Relaxed surfaces of CaTaGaO5 (C2/c)

Miller indices refer to the conventional cell with roughly a = 6.8 Å, b = 9.1 Å, c = 7.4 Å, beta = 114.3°. A slab's termination, or an adsorbate's site, needn't be the most stable one. Unless it was free, the lattice is the bulk crystal's, which may come from another functional.

A (001) slab (8 Ca, 8 Ga, 40 O and 8 Ta atoms), relaxed in r2SCAN:
64
Lattice="6.8215 0 0 0 9.0606 0 0 0 28.5556" pbc="T T F"
O 6.317 0.749 7.719
O 0.718 4.679 8.017
Ca 6.022 2.998 8.191
O 3.15 0.308 8.26
Ga 1.298 0.61 8.513
O 5.077 7.224 8.779
Ta 4.911 9.002 8.946
O 1.347 2.34 9.16
O 3.671 4.022 9.474
Ta 1.727 4.322 9.46
O 0.378 8.735 9.842
O 5.354 1.8 9.99
O 2.087 6.131 10.183
Ca 4.366 6.231 10.701
O 4.197 8.617 10.803
Ga 4.208 2.892 10.888
O 0.538 3.982 10.91
Ga 0.975 7.382 10.922
Ca 0.538 1.568 11.356
O 2.976 1.963 11.888
O 6.47 6.505 11.868
O 4.916 4.173 12.012
O 1.684 8.551 12.178
Ta 3.503 0.11 12.502
Ta 6.704 4.703 12.679
O 5.334 0.661 13.091
O 1.748 5.132 13.173
O 3.916 7.376 13.298
O 0.322 2.862 13.389
Ga 2.689 6.345 14.17
O 2.766 0.811 14.262
Ca 2.579 3.148 14.278
O 5.912 5.342 14.293
Ca 6.099 7.678 14.277
Ga 5.989 1.815 14.385
O 1.534 7.393 15.167
O 4.762 2.846 15.257
O 0.109 0.601 15.383
O 3.344 5.191 15.464
Ta 1.974 0.172 15.877
Ta 5.174 4.64 16.053
O 0.172 4.021 16.378
O 3.762 8.703 16.544
O 2.208 1.975 16.688
O 5.702 6.494 16.667
Ca 1.318 6.098 17.2
Ga 0.881 2.852 17.634
O 1.318 8.512 17.646
Ga 4.469 7.422 17.667
O 4.48 4.087 17.753
Ca 4.312 1.7 17.854
O 6.591 1.601 18.373
O 3.324 6.331 18.566
O 1.478 4.205 18.713
O 5.007 8.553 19.082
Ta 0.13 8.852 19.095
O 0.509 6.871 19.396
Ta 3.767 4.472 19.609
O 3.601 2.693 19.777
Ga 0.558 5.141 20.042
O 5.528 4.838 20.295
Ca 2.656 7.528 20.364
O 1.138 0.149 20.539
O 2.361 5.279 20.836

A (11-2) slab (6 Ca, 6 Ga, 30 O and 6 Ta atoms), relaxed in r2SCAN:
48
Lattice="5.6707 0 0 0.6653 10.7995 0 0 0 26.5789" pbc="T T F"
O 0.966 3.093 8.377
O 3.934 8.407 8.682
O 5.214 5.862 9.096
Ga 5.278 4.018 9.277
O 3.233 0.756 9.584
O 3.517 3.578 9.691
O 0.665 0.856 9.836
Ta 1.967 2.306 9.808
Ta 4.956 7.56 9.906
Ca 2.497 9.719 9.858
O 5.901 9.234 10.374
Ga 4.749 0.267 10.451
O 0.74 3.672 10.743
Ca 2.336 5.364 10.79
O 3.452 7.453 11.085
O 0.638 6.791 11.396
O 2.25 2.03 11.845
O 4.701 0.722 12.273
O 2.9 10.075 12.398
Ga 3.302 8.303 12.731
Ca 0.251 2.892 12.813
O 4.712 5.045 12.848
O 1.787 4.863 13
Ta 2.986 0.97 13.289
Ta 0.484 6.37 13.289
O 4.851 7.878 13.578
O 1.926 7.695 13.731
Ga 3.336 4.437 13.847
Ca 0.717 9.849 13.766
O 3.738 2.665 14.181
O 1.272 1.219 14.306
O 4.388 10.711 14.734
O 6 5.949 15.183
O 3.186 5.287 15.494
Ca 4.302 7.376 15.789
O 5.898 9.069 15.836
Ga 1.224 1.674 16.128
O 0.737 3.507 16.204
O 5.307 1.085 16.743
Ca 4.141 3.022 16.72
Ta 1.682 5.18 16.672
Ta 4.671 10.435 16.771
O 3.121 9.163 16.888
O 2.74 1.185 16.995
Ga 1.36 8.723 17.302
O 1.424 6.878 17.483
O 2.703 4.333 17.897
O 5.672 9.647 18.202

A (001) slab (12 Ca, 12 Ga, 60 O and 12 Ta atoms), relaxed in r2SCAN with the first 42 atoms held:
96
Lattice="6.8215 0 0 0 9.0606 0 0 0 35.3234" pbc="T T F"
O 0.369 2.688 13.28
O 3.779 7.218 13.28
O 2.634 0.628 14.278
Ga 6.044 1.662 14.278
Ca 2.634 2.973 14.278
O 6.044 5.158 14.278
Ga 2.634 6.192 14.278
Ca 6.044 7.503 14.278
O 4.899 2.688 15.275
O 1.488 7.218 15.275
O 0.045 0.466 15.386
O 3.456 4.997 15.386
Ta 1.856 0 15.97
Ta 5.267 4.53 15.97
O 0.257 4.064 16.553
O 3.668 8.594 16.553
O 2.225 1.842 16.664
O 5.636 6.372 16.664
Ca 4.49 1.557 17.662
Ga 1.079 2.869 17.662
O 4.49 3.902 17.662
Ca 1.079 6.088 17.662
Ga 4.49 7.399 17.662
O 1.079 8.433 17.662
O 6.755 1.842 18.659
O 3.344 6.372 18.659
O 1.902 4.064 18.77
O 5.312 8.594 18.77
Ta 0.302 0 19.354
Ta 3.713 4.53 19.354
O 2.113 0.466 19.937
O 5.524 4.997 19.937
O 4.081 2.688 20.048
O 0.671 7.218 20.048
O 6.346 0.628 21.046
Ga 2.936 1.662 21.046
Ca 6.346 2.973 21.046
O 2.936 5.158 21.046
Ga 6.346 6.192 21.046
Ca 2.936 7.503 21.046
O 1.79 2.688 22.043
O 5.201 7.218 22.043
O 6.259 0.627 7.716
O 0.765 4.517 7.934
O 3.106 0.158 8.244
Ca 5.996 2.873 8.202
Ga 1.251 0.469 8.467
O 5.031 7.084 8.824
Ta 4.854 8.864 8.967
O 1.341 2.197 9.134
Ta 1.747 4.182 9.397
O 3.682 3.876 9.471
O 0.345 8.588 9.798
O 5.336 1.66 10
O 2.055 5.987 10.149
O 0.52 3.858 10.831
Ca 4.311 6.125 10.772
O 4.12 8.504 10.816
Ga 4.205 2.755 10.912
Ga 0.947 7.249 10.882
Ca 0.55 1.42 11.285
O 2.965 1.855 11.928
O 6.458 6.364 11.854
O 4.931 4.03 12.032
O 1.605 8.443 12.138
Ta 6.766 4.551 12.596
Ta 3.413 9.036 12.55
O 5.275 0.478 13.102
O 1.767 4.987 13.17
O 3.802 0.457 22.153
O 0.294 5.008 22.221
Ta 5.625 0.021 22.727
Ta 2.156 4.505 22.773
O 3.964 3.913 23.186
O 0.638 8.56 23.291
O 2.604 6.385 23.396
O 5.932 1.833 23.469
Ca 5.019 5.95 24.038
Ga 4.622 2.719 24.442
Ga 1.364 7.285 24.411
O 1.45 3.974 24.507
O 5.049 8.388 24.492
Ca 1.258 1.595 24.551
O 3.514 1.457 25.175
O 0.233 6.19 25.323
O 5.224 4.058 25.526
O 1.887 8.406 25.852
Ta 3.822 8.712 25.926
O 4.228 6.728 26.189
Ta 0.715 4.334 26.356
O 0.538 2.554 26.499
Ga 4.318 4.999 26.856
O 2.463 4.689 27.079
Ca 6.395 7.403 27.121
O 4.805 9.048 27.389
O 6.131 5.158 27.608

A (11-2) slab (10 Ca, 10 Ga, 50 O and 10 Ta atoms), relaxed in r2SCAN with the first 30 atoms held:
80
Lattice="5.6707 0 0 0.6653 10.7995 0 0 0 33.4092" pbc="T T F"
O 1.946 7.645 13.566
O 4.904 7.898 13.627
O 3.703 2.682 13.917
Ga 3.243 4.449 13.916
Ca 0.823 9.8 13.876
O 1.293 1.169 14.34
O 3.955 0.1 14.76
O 0.449 6.088 15.234
O 3.112 5.018 15.654
Ga 1.162 1.739 16.078
O 0.702 3.505 16.077
Ca 4.247 7.187 16.118
O 5.837 9.089 16.367
O 3.125 9.342 16.428
Ta 1.419 5.217 16.705
Ta 4.587 10.617 16.705
O 5.383 1.092 16.981
O 2.671 1.346 17.042
Ca 4.261 3.247 17.292
O 2.135 6.929 17.332
Ga 1.675 8.696 17.331
O 5.396 5.416 17.756
O 2.388 4.347 18.176
O 4.552 10.335 18.649
O 1.544 9.265 19.069
Ca 2.014 0.634 19.533
Ga 5.265 5.985 19.494
O 4.805 7.752 19.492
O 3.603 2.536 19.782
O 0.891 2.79 19.844
O 0.928 3.059 8.351
O 3.835 8.332 8.633
O 5.172 5.812 9.043
Ga 5.241 3.976 9.257
O 3.2 0.713 9.549
O 3.482 3.536 9.69
O 0.633 0.805 9.768
Ta 1.925 2.26 9.774
Ta 4.915 7.52 9.827
Ca 2.468 9.671 9.849
O 5.875 9.178 10.258
Ga 4.725 0.215 10.398
O 0.703 3.632 10.727
Ca 2.324 5.32 10.812
O 3.463 7.437 11.069
O 0.578 6.73 11.356
O 2.176 1.938 11.793
O 4.692 0.633 12.222
O 2.908 10.042 12.462
Ga 3.388 8.288 12.726
Ca 0.213 2.894 12.828
O 1.716 4.83 13.007
O 4.644 5.113 12.955
Ta 3.008 0.993 13.232
Ta 0.454 6.384 13.24
Ta 2.383 4.05 20.17
Ta 5.5 9.442 20.177
O 1.122 5.605 20.403
O 3.864 5.322 20.454
Ca 2.624 7.541 20.581
Ga 5.12 2.147 20.683
O 5.6 0.393 20.947
O 3.816 9.801 21.187
O 0.661 8.496 21.616
O 2.259 3.704 22.053
O 5.045 2.998 22.34
Ca 0.513 5.114 22.597
O 2.134 6.802 22.682
Ga 3.783 10.22 23.011
O 2.633 1.256 23.152
Ca 0.37 0.764 23.56
Ta 3.593 2.915 23.582
Ta 0.912 8.175 23.635
O 2.204 9.629 23.641
O 5.026 6.898 23.719
O 5.308 9.722 23.861
Ga 3.266 6.458 24.152
O 3.336 4.622 24.366
O 4.672 2.102 24.777
O 1.909 7.375 25.058
